Relaxed structures: amorphous B55N23H22 at 2.413 g/cm³

A learned potential made each cell by melting and quenching, and DFT then relaxed it at 0 K.

A cell of the glass, at a fixed density (B65H26N27), relaxed in r2SCAN+rVV10:
118
Lattice="9.1331 0 0 0 9.1331 0 0 0 9.1331" pbc="T T T"
B 2.411 1.892 0.046
H 0.276 1.396 0.117
H 0.936 4.033 0.239
B 3.56 3.056 0.276
H 5.447 5.622 0.343
H 0.944 5.916 0.427
N 7.645 3.098 0.513
B 7.934 8.402 0.499
B 4.929 0.313 0.626
B 4.797 6.565 0.614
B 1.823 6.674 0.667
B 1.695 3.355 0.846
B 1.045 1.658 0.95
B 7.52 1.736 0.942
B 2.055 8.198 0.894
H 9.038 8.604 0.883
B 2.443 0.608 1.183
N 7.616 5.488 1.156
B 3.287 5.999 1.183
B 4.029 1.59 1.252
B 5.569 7.915 1.267
B 3.146 4.341 1.396
H 5.584 3.729 1.517
B 7.547 4.128 1.532
B 4.505 3.259 1.638
N 7.02 7.935 1.607
H 0.5 5.282 2.081
B 7.542 6.609 2.19
B 4.408 7.026 2.295
N 7.548 1.299 2.4
B 2.456 7.119 2.415
B 9.128 1.183 2.532
B 1.037 2.498 2.452
B 1.938 3.919 2.516
H 8.677 6.881 2.486
B 4.989 8.948 2.495
B 1.961 8.832 2.624
B 3.273 0.865 2.703
B 6.772 8.982 2.812
B 4.263 2.223 3.029
B 3.593 3.79 2.957
N 7.603 3.778 3.045
N 0.891 4.956 2.967
N 0.559 9.105 3.079
B 3.522 8.394 3.294
B 0.054 3.699 3.408
B 2.471 2.42 3.485
B 7 2.36 3.478
B 5.123 6.107 3.487
N 6.768 6.117 3.528
B 1.538 6.245 3.641
B 8.855 8.137 3.747
N 5.519 2.142 3.834
N 4.342 4.766 3.844
B 7.146 4.82 4.012
N 7.466 8.439 4.065
H 3.594 5.288 4.327
N 0.477 7.062 4.403
H 4.852 4.228 4.549
H 2.282 5.777 4.498
H 0.691 0.846 4.677
B 6.876 7.256 4.739
B 3.951 7.862 4.793
N 0.352 3.433 4.908
B 5.947 1.43 5.013
N 7.342 2.086 5.029
B 1.716 2.587 4.99
H 3.154 3.998 5.077
B 5.116 6.692 5.178
H 0.403 4.311 5.406
N 7.042 4.512 5.438
H 2.829 7.505 5.414
H 3.123 0.931 5.631
N 0.804 1.351 5.591
B 0.05 6.713 5.646
B 8.711 2.31 5.737
H 5.176 5.65 5.717
B 6.626 3.182 5.848
N 2.77 3.375 5.753
B 5.325 8.057 5.815
N 7.758 6.787 6.043
B 5.06 0.487 6.108
H 1.625 5.427 6.13
B 0.664 0.176 6.508
N 3.668 1.082 6.487
B 7.457 5.382 6.499
B 3.819 2.613 6.585
N 1.145 6.224 6.564
B 2.29 7.324 6.685
N 8.43 9.098 6.887
N 1.787 8.622 7.047
B 5.444 2.971 7.052
B 4.919 6.892 7.118
B 2.679 3.81 7.165
B 7.56 7.893 7.188
N 8.392 2.446 7.293
B 5.856 8.423 7.332
H 3.322 5.585 7.379
N 3.423 6.652 7.41
H 0.893 5.886 7.497
H 5.605 6.007 7.517
B 2.826 0.417 7.605
H 1.587 3.764 7.628
B 8.131 1.085 7.711
H 5.385 3.994 7.839
N 7.812 4.891 7.834
H 5.733 1.939 7.869
B 4.058 3.568 7.936
H 2.087 1.591 7.975
B 7.946 3.465 8.224
B 5.991 0.583 8.487
N 8.062 7.283 8.544
H 9.09 7.285 8.471
B 4.877 8.078 8.822
B 7.772 5.853 8.924
B 3.333 7.039 8.895
N 7.444 0.701 8.995
B 3.398 8.891 9.039

A cell of the glass, at a fixed density (B65H26N27), relaxed in r2SCAN+rVV10:
118
Lattice="9.1331 0 0 0 9.1331 0 0 0 9.1331" pbc="T T T"
H 1.419 7.707 0.034
B 4.016 3.339 0.077
B 2.405 5.296 0.106
B 5.411 0.039 0.268
B 6.701 7.092 0.334
N 4.056 0.298 0.364
N 3.656 4.617 0.434
H 1.785 0.596 0.555
N 5.28 2.879 0.627
B 4.864 5.5 0.608
B 2.974 6.868 0.692
B 6.704 5.335 0.952
H 2.027 6.057 1.127
H 2.38 7.814 1.082
H 5.143 2.022 1.194
H 9.053 7.369 1.212
N 6.073 8.17 1.158
B 3.442 0.248 1.641
N 4.229 6.554 1.56
B 5.776 3.912 1.663
H 0.451 2.455 1.846
H 7.49 2.735 1.769
H 2.824 3.211 1.805
H 2.277 0.381 1.858
B 6.808 0.092 1.99
N 8.168 0.209 2.167
B 8.91 8.047 2.165
B 5.155 7.589 2.321
B 7.347 5.711 2.42
N 6.861 3.129 2.474
H 0.694 4.985 2.465
H 1.014 8.209 2.52
N 5.82 0.908 2.552
N 2.97 2.787 2.712
B 3.943 5.705 2.742
B 4.544 0.154 2.787
N 0.578 2.051 2.767
N 4.81 4.461 2.871
B 8.864 5.183 3.136
B 8.702 1.102 3.279
B 1.855 2.098 3.309
B 7.468 4.196 3.303
B 6.335 6.793 3.32
B 8.217 6.876 3.314
B 6.284 1.995 3.409
B 3.886 3.478 3.56
B 6.026 5.132 3.551
B 0.508 7.887 3.746
H 3.945 0.44 3.842
H 7.122 7.599 3.906
H 5.33 2.45 4.069
B 3.106 6.136 4.115
B 4.527 8.409 4.157
N 7.51 1.696 4.313
N 0.094 0.094 4.36
B 1.703 6.926 4.501
N 2.081 1.512 4.645
B 8.546 4.392 4.624
B 8.988 6.11 4.691
H 5.481 8.648 4.792
N 3.418 3.582 4.949
B 6.755 4.483 4.921
B 5.887 6.035 4.925
H 7.091 8.622 4.931
B 3.378 7.61 5.037
B 7.852 0.379 5.105
B 7.702 2.955 5.094
B 1.21 0.505 5.169
B 4.306 6.149 5.385
B 2.581 2.561 5.461
B 3.179 4.899 5.478
H 6.672 6.911 5.457
B 7.474 5.861 5.666
B 1.166 6.126 5.934
H 5.921 0.723 6.091
B 8.915 3.429 6.104
H 0.287 2.35 6.157
H 8.022 0.563 6.255
H 3.71 1.391 6.417
B 2.948 8.596 6.407
H 5.639 2.074 6.527
B 6.973 3.674 6.478
N 1.451 8.954 6.468
H 2.258 2.63 6.579
B 8.814 6.185 6.683
B 4.064 7.217 6.754
B 0.567 4.706 6.916
B 3.822 5.513 6.907
B 5.353 0.183 6.988
N 3.851 0.558 6.986
H 4.987 3.481 7.047
B 2.174 5.233 7.03
B 1.23 7.504 6.957
N 5.821 2.891 7.119
N 5.341 7.862 7.094
B 7.218 5.2 7.283
H 4.582 4.854 7.477
B 6.328 7.118 7.751
B 2.924 6.624 7.914
B 0.825 0.207 7.956
N 8.717 0.944 8.228
B 8.766 5.425 8.23
B 7.537 0.214 8.271
B 8.751 7.083 8.282
N 7.525 7.866 8.274
N 6.198 0.804 8.414
B 3.382 0.972 8.392
N 3.301 2.479 8.44
N 0.811 7.886 8.379
B 8.736 2.343 8.62
B 6.23 2.399 8.569
B 1.052 4.525 8.599
B 6.056 5.775 8.633
N 1.89 0.847 8.695
B 1.934 2.311 8.666
N 7.541 3.003 8.868
N 0.832 3.078 8.877
B 7.523 4.492 8.898

A cell of the glass, at a fixed density (B65H26N27), relaxed in r2SCAN+rVV10:
118
Lattice="9.1331 0 0 0 9.1331 0 0 0 9.1331" pbc="T T T"
N 8.326 8.794 0.04
H 2.96 6.608 0.057
B 7.42 4.241 0.336
B 7.886 7.327 0.269
H 7.393 1.669 0.414
B 3.179 1.008 0.452
B 8.839 5.123 0.525
B 6.08 1.593 0.625
H 0.86 6.737 0.565
B 5.788 5.954 0.731
B 1.868 9.019 0.723
B 1.563 1.562 0.822
N 9.012 6.531 1.018
H 4.154 7.819 1.024
H 5.984 7.981 0.994
H 8.628 9.113 1.009
H 6.768 3.567 1.054
H 3.223 3.468 1.16
N 6.629 7.204 1.16
H 4.144 4.942 1.345
B 3.458 8.705 1.366
B 2.929 2.38 1.531
N 4.785 5.659 1.655
B 4.106 1.14 1.879
N 5.562 1.345 1.875
B 0.902 0.416 2.031
H 1.731 4.616 2.237
B 2.063 8.36 2.341
B 1.454 1.979 2.49
B 0.111 6.694 2.544
H 2.187 6.292 2.586
B 8.603 0.044 2.748
B 6.811 7.355 2.724
N 0.388 2.92 2.832
B 0.784 4.278 2.871
N 1.598 7.047 2.941
N 7.706 1.08 3.04
B 3.437 0.012 3.057
B 6.203 0.748 3.107
B 8.184 2.458 3.059
B 5.07 5.492 3.094
N 8.277 7.741 3.11
B 3.08 1.744 3.183
B 7.556 4.869 3.237
N 7.229 3.498 3.324
N 4.826 4.01 3.32
N 8.951 5.353 3.264
N 5.881 8.379 3.277
B 5.862 3.089 3.436
N 6.539 5.938 3.407
B 1.796 0.532 3.497
B 4.55 8.012 3.549
B 3.596 3.376 3.828
N 4.263 6.54 3.965
N 5.562 1.763 4.171
B 4.104 1.939 4.587
B 1.826 7.127 4.563
B 8.254 7.486 4.641
B 2.546 4.23 4.712
B 3.05 5.868 4.731
B 6.973 6.32 4.836
H 2.65 8.126 4.814
H 0.612 2.441 4.944
B 8.743 5.769 4.853
H 7.067 7.705 4.93
H 6.165 1.752 4.992
H 5.553 4.332 5.001
B 1.571 8.85 4.999
H 7.754 1.288 5.167
B 1.014 3.75 5.405
B 4.553 6.657 5.445
H 6.154 0.033 5.506
B 0.461 7.466 5.505
B 3.925 3.347 5.553
N 9.001 4.586 5.661
H 4.415 7.976 5.782
N 5.3 3.986 5.929
N 5.999 6.323 5.991
B 7.713 1.863 6.191
B 0.28 2.273 6.16
B 2.305 0.518 6.338
B 3.515 1.833 6.28
B 3.13 6.121 6.398
B 6.486 3.172 6.489
B 8.251 3.608 6.51
B 2.524 3.68 6.456
B 6.609 8.904 6.553
H 0.542 7.183 6.666
B 5.672 5.109 6.887
B 3.803 7.543 6.943
B 0.763 0.916 7.008
B 1.823 2.175 7.083
N 2.531 5.005 7.114
B 6.36 7.378 7.14
N 4.613 1.339 7.175
B 5.923 1.85 7.176
N 7.117 0.928 7.323
N 2.939 8.684 7.407
H 8.267 6.503 7.457
B 7.155 3.928 7.796
N 4.988 7.296 7.887
B 3.692 0.708 8.056
N 7.451 6.682 8.051
B 1.702 5.403 8.165
B 8.774 3.632 8.251
B 5.004 5.787 8.269
B 1.831 8.08 8.293
B 6.674 5.392 8.435
B 0.51 9.114 8.426
B 0.894 1.858 8.495
H 8.858 2.414 8.688
N 0.613 4.654 8.693
H 4.101 5.15 8.656
H 4.896 7.932 8.673
B 7.258 0.605 8.758
N 2.019 6.696 8.803
H 5.524 2.286 8.987
H 6.111 0.242 9.086

A cell of the glass, at a fixed density (B66H26N28), relaxed in r2SCAN+rVV10:
120
Lattice="9.2009 0 0 0 9.2009 0 0 0 9.2009" pbc="T T T"
B 0.418 0.554 0.145
N 1.987 1.167 0.173
B 6.086 6.2 0.216
B 0.013 3.061 0.334
B 1.244 7.388 0.321
N 2.631 7.822 0.301
N 0.854 5.94 0.423
B 3.639 6.801 0.42
B 6.773 3.643 0.472
N 5.089 7.2 0.471
B 1.867 4.972 0.589
B 5.5 8.594 0.622
B 7.286 1.16 0.705
N 6.304 2.235 0.732
N 5.805 4.78 0.686
N 3.257 5.378 0.665
B 8.58 5.742 0.693
B 7.909 7.852 0.673
N 6.89 8.968 0.668
B 4.883 1.884 0.812
N 0.207 8.366 0.765
N 4.409 0.414 0.861
N 8.752 1.573 0.921
N 3.895 2.905 0.905
N 8.175 4.113 0.883
B 2.479 2.404 1.012
N 1.433 3.529 0.952
B 4.267 4.364 1.069
H 1.171 3.685 1.942
N 8.231 6.787 1.863
B 6.029 5.137 2.277
H 5.99 6.387 2.336
B 0.077 8.013 2.277
B 3.978 9.156 2.327
H 2.506 2.22 2.436
B 8.267 3.926 2.444
B 8.756 1.305 2.49
H 2.556 5.998 2.479
H 6.955 2.312 2.834
H 0.158 4.258 2.834
N 4.763 4.602 2.802
B 2.42 8.958 2.918
H 0.76 1.79 3.006
B 7.492 6.315 2.97
H 6.276 8.903 3.045
N 8.456 9.141 2.952
B 1.927 1.282 3.06
N 7.94 2.505 3.06
H 4.922 3.64 3.12
N 7.268 4.838 3.109
H 4.876 1.978 3.208
B 1.403 7.644 3.307
N 2.166 6.238 3.394
B 5.09 8.799 3.508
H 1.497 5.499 3.638
H 3.092 3.589 3.823
B 7.41 8.715 3.862
B 4.802 5.538 4.028
H 1.069 3.482 4.122
B 4.588 1.279 4.161
N 7.372 7.143 4.2
B 4.733 7.318 4.214
B 3.351 6.3 4.376
B 2.815 0.952 4.543
B 7.991 2.805 4.576
B 7.291 4.439 4.632
H 0.395 0.939 4.695
N 0.689 7.688 4.741
H 0.383 8.671 4.712
N 3.088 3.629 4.844
B 6.102 6.544 4.873
N 7.086 0.239 5.191
B 5.575 0.308 5.238
B 1.571 3.653 5.17
B 8.593 6.911 5.181
B 3.605 2.277 5.271
B 3.882 4.815 5.259
B 0.011 1.818 5.363
B 8.628 5.044 5.369
B 5.73 4.882 5.471
B 3.521 7.54 5.528
B 6.57 3.106 5.602
B 7.574 1.631 5.738
B 5.25 2.006 5.652
B 2.854 8.994 5.838
B 1.628 7.648 5.903
H 7.392 8.759 5.916
B 0.89 5.122 6.037
B 3.17 6.019 6.165
B 2.554 1.381 6.312
B 4.53 8.497 6.422
B 1.134 2.215 6.556
N 1.739 6.243 6.562
B 5.936 6.285 6.572
N 8.301 7.406 6.603
H 1.294 8.524 6.72
B 1.113 3.768 6.84
B 4.632 5.205 6.826
B 5.22 0.76 6.912
B 4.04 2.009 6.946
B 8.764 1.515 7.043
B 8.754 4.486 7.031
B 4.351 6.909 6.986
B 7.582 3.095 7.118
B 3.552 0.388 7.397
B 7.341 6.688 7.407
B 0.063 8.23 7.383
H 6.143 0.641 7.649
H 1.628 6.291 7.574
H 4.018 2.882 7.722
B 0.005 2.984 7.823
H 4.466 4.568 7.794
N 9.057 0.345 7.915
H 8.621 5.274 7.87
H 3.73 7.028 7.97
H 6.793 3.352 8.056
H 0.708 7.513 8.113
H 1.946 1.626 8.45
N 7.476 6.607 8.951
B 3.094 0.061 9.079

A cell of the glass, at a fixed density (B65H26N27), relaxed in r2SCAN+rVV10:
118
Lattice="9.1331 0 0 0 9.1331 0 0 0 9.1331" pbc="T T T"
N 6.853 1.355 0.036
H 5.864 4.359 0.192
B 8.381 1.452 0.427
H 0.723 4.392 0.44
H 8.716 0.057 0.465
B 0.716 6.87 0.552
H 5.85 5.936 0.756
H 4.781 8.453 0.772
N 4.431 2.185 0.913
B 8.292 6.193 0.941
B 1.828 8.114 1.023
H 4.536 4.762 1.067
B 5.929 1.979 1.237
B 0.664 5.301 1.203
H 6.463 3.075 1.312
B 0.102 8.336 1.268
N 1.934 2.213 1.37
H 3.028 4.855 1.692
N 8.57 1.838 1.838
B 4.555 8.039 1.848
B 3.293 2.172 1.861
H 8.304 2.833 1.884
N 4.034 4.979 1.912
B 2.928 7.641 2.207
B 7.486 7.033 2.32
H 3.247 0.917 2.421
B 0.889 1.661 2.365
N 6.147 1.17 2.534
B 8.542 5.534 2.527
B 4.189 6.419 2.504
B 1.035 9.101 2.482
H 7.737 4.664 2.687
B 1.309 5.064 2.745
B 5.804 7.213 2.768
B 8.412 8.547 2.825
B 7.675 1.019 2.879
B 4.415 3.961 2.984
B 5.422 8.985 2.952
B 3.654 9.101 3.027
N 3.327 3.012 3.325
B 1.89 3.593 3.424
N 5.763 3.65 3.361
B 2.56 6.504 3.356
B 6.13 2.238 3.734
B 2.189 8.193 3.657
N 0.868 2.496 3.768
B 8.504 7.045 3.79
B 0.53 8.427 3.961
N 7.594 2.011 4.096
B 0.212 5.63 4.111
B 5.192 6.164 4.117
B 8.619 2.978 4.233
B 1.831 5.179 4.276
B 4.723 0.295 4.436
B 5.738 4.614 4.397
B 5.671 7.99 4.458
B 3.454 5.895 4.72
B 3.08 0.026 4.783
N 5.051 1.73 4.765
B 3.643 2.411 4.762
H 6.775 8.038 4.837
H 8.518 0.553 5.129
B 1.193 1.661 5.071
N 0.37 0.284 5.21
B 8.556 4.383 5.161
N 2.636 1.372 5.291
B 7.992 6.089 5.292
B 2.84 7.515 5.263
B 4.577 6.853 5.55
H 5.415 1.756 5.714
B 2.642 4.704 5.691
B 4.251 8.456 5.742
B 6.363 5.821 5.795
B 0.973 4.205 5.879
N 5.977 4.259 5.886
H 7.507 1.911 5.961
N 3.489 3.438 5.983
H 6.941 8.938 6.004
N 1.032 2.683 6.348
B 1.654 7.169 6.325
B 7.379 3.912 6.413
B 9.114 6.867 6.39
B 0.526 8.447 6.391
B 2.515 2.458 6.728
B 4.827 3.699 6.706
B 8.898 5.188 6.675
N 5.5 6.548 6.787
N 7.619 2.398 6.877
B 1.5 5.537 6.956
H 1.647 8.336 7.046
N 7.004 8.757 6.998
B 9.083 2.352 7.316
N 4.459 8.688 7.263
B 8.252 8.094 7.391
H 4.507 0.545 7.491
B 5.857 7.972 7.49
H 4.387 4.674 7.557
N 7.874 4.723 7.622
H 0.09 8.975 7.56
N 5.229 2.595 7.689
B 6.532 2.041 7.868
B 4.872 5.832 7.947
H 1.694 5.178 8.066
N 2.759 2.345 8.167
B 3.517 7.969 8.256
N 3.774 6.595 8.503
H 0.795 6.915 8.468
H 2.377 0.486 8.63
N 0.257 2.003 8.632
B 4.117 2.363 8.678
B 7.464 5.403 8.749
B 8.554 7.171 8.705
H 6.043 7.773 8.668
N 2.508 8.671 8.937
H 3.031 6.144 9.019
H 6.63 0.358 9.06
B 1.647 2.245 9.128
N 5.968 5.348 9.053

A cell of the glass, at a fixed density (B65H26N27), relaxed in r2SCAN+rVV10:
118
Lattice="9.1331 0 0 0 9.1331 0 0 0 9.1331" pbc="T T T"
N 4.317 2.063 0.092
B 5.125 3.258 0.327
B 5.226 5.773 0.328
H 8.117 8.714 0.278
B 6.903 1.624 0.486
N 6.52 3.131 0.465
N 4.416 4.493 0.478
B 0.274 4.779 0.554
H 4.396 6.528 0.746
B 0.584 6.644 0.703
B 2.05 5.699 0.801
B 1.835 3.917 0.85
B 6.677 6.538 0.892
B 1.345 0.435 1.116
B 4.441 8.652 1.139
B 4.407 1.279 1.421
B 8.283 6.09 1.356
B 5.993 0.544 1.463
B 3.242 4.645 1.456
B 2.83 0.56 1.691
H 0.358 2.213 1.73
H 8.478 0.349 1.763
B 6.041 7.912 1.831
B 6.87 3.602 1.905
B 0.684 3.328 1.978
B 8.389 4.342 1.969
N 0.257 9.122 2.033
B 6.889 5.379 2.149
B 0.191 7.547 2.132
B 1.716 6.898 2.182
B 3.252 6.171 2.329
B 2.467 3.344 2.36
B 4.432 7.399 2.443
B 2.955 8.165 2.359
B 3.246 1.871 2.589
B 5.602 1.525 2.912
H 0.443 0.306 2.987
N 6.426 2.76 3.029
B 6.619 9.096 2.993
B 8.466 5.63 3.11
B 3.165 4.702 3.177
H 5.057 3.88 3.297
H 7.71 0.093 3.396
B 2.7 0.455 3.383
B 9.055 3.958 3.479
B 0.547 6.719 3.518
B 5.654 7.813 3.547
B 1.659 4.093 3.843
B 6.845 5.659 3.811
B 2.082 5.906 3.825
N 4.407 4.378 3.93
B 4.031 8.495 3.88
H 1.714 0.509 4.024
B 4.103 1.217 3.99
H 9.002 1.664 4.112
B 5.504 0.353 4.237
B 7.134 3.234 4.241
B 0.36 5.334 4.429
N 6.08 6.718 4.469
B 8.688 2.697 4.603
H 4.167 3.637 4.6
H 2.008 3.399 4.725
H 2.697 6.349 4.741
N 6.677 4.536 4.805
B 5.243 5.319 4.804
H 3.773 7.725 4.844
H 3.851 1.944 4.888
B 5.95 0.568 5.908
B 6.602 7.185 5.928
N 8.833 5.269 5.959
N 8.051 7.664 5.981
N 0.749 0.405 6.125
N 7.392 0.94 6.107
B 7.742 2.331 6.067
N 0.133 2.825 6.121
B 7.229 4.797 6.197
B 9.11 6.752 6.158
B 8.412 9.097 6.176
B 1.148 1.784 6.287
B 4.129 7.91 6.251
B 1.746 8.542 6.343
B 4.847 5.41 6.422
N 5.576 8.261 6.448
B 3.577 1.233 6.513
N 1.362 7.136 6.549
N 3.136 8.971 6.495
N 5.015 1.579 6.658
N 2.511 2.219 6.705
B 5.417 2.946 6.786
B 2.952 3.633 6.808
B 0.471 4.257 6.797
N 6.368 5.887 6.848
B 2.339 6.087 6.792
N 6.939 3.349 6.912
N 4.399 3.976 6.86
N 1.959 4.674 6.887
N 3.827 6.521 6.935
H 8.4 8.784 7.665
B 5.684 8.172 7.986
H 8.16 5.103 8.174
H 1.477 1.115 8.309
B 7.671 3.117 8.339
N 8.767 4.286 8.329
B 6.182 6.452 8.293
B 4.498 6.867 8.341
H 3.543 8.777 8.299
H 4.709 1.537 8.408
H 1.355 8.625 8.482
H 6.498 8.868 8.459
B 8.585 0.329 8.609
N 7.975 1.686 8.75
H 3.907 4.471 8.713
N 0.988 0.384 8.83
H 0.519 7.164 8.782
N 4.283 8.299 8.805
H 2.515 6.137 8.934
H 3.341 2.3 9.033
H 1.966 3.237 9.013
